Computed properties of Mg4Cr4P4Br3Cl (Imm2)

Mg4Cr4P4Br3Cl was built from MgVPBr (Pmm2; itself a randomly generated crystal) by replacing V by Cr, then replacing 25% of the Br by Cl in an ordered pattern.

Method
VASP relaxed the cell in PBEsol, with PBE PAW potentials (Mg, P, Cl, Cr_pv, Br), a 500 eV cutoff, Gaussian smearing of 0.1 eV.

Computing times, on virtual CPUs of a shared server
Method | k-points | One run
PBEsol (VASP) | 5×5×5 | 3.9 min on 12 CPUs
One run is the wall time to compute the 16-atom cell from scratch, at fixed geometry with those k-points, plus any analysis of its bands, orbitals and charges, which differs between methods.

The density of states is a broadened average over interpolated bands, and can be 20% or more from the value at the Fermi level itself. The formation energy's elemental references include the Br2 molecule and orthorhombic P. Bulk Mg4Cr4P4Br3Cl was computed with parallel spins. At its relaxed geometry under PBEsol, one antiparallel start ends about 245 meV per magnetic atom higher, and no other order was tried.

Properties
Method | Formation energy (eV/atom) | Spin moment per atom (μB) | Volume per atom (Å³) | Density of states within 0.4 eV of E_F (states/eV per atom)
PBEsol | −0.303 | 1.00 | 23.79 | 0.38

It has no band gap in PBEsol, and the states at the Fermi level are mainly Cr d. The machine-learned potential SevenNet-l3i5 has no result, as it relaxes the crystal to another structure.

Structure
{"space_group": "Imm2 (No. 44)", "abc_angstrom": [7.543, 8.787, 11.486], "angles": [90, 90, 90], "sites": [["Mg", "4c", 0.2564, 0, 0.4916], ["Mg", "4c", 0.2472, 0, 0.9944], ["P", "8e", 0.252, 0.2508, 0.0879], ["Cr", "4d", 0, 0.2502, 0.2032], ["Cr", "4d", 0, 0.2615, 0.7081], ["Cl", "2b", 0.5, 0, 0.3381], ["Br", "2a", 0, 0, 0.8278], ["Br", "2a", 0, 0, 0.3305], ["Br", "2b", 0, 0.5, 0.3302]]}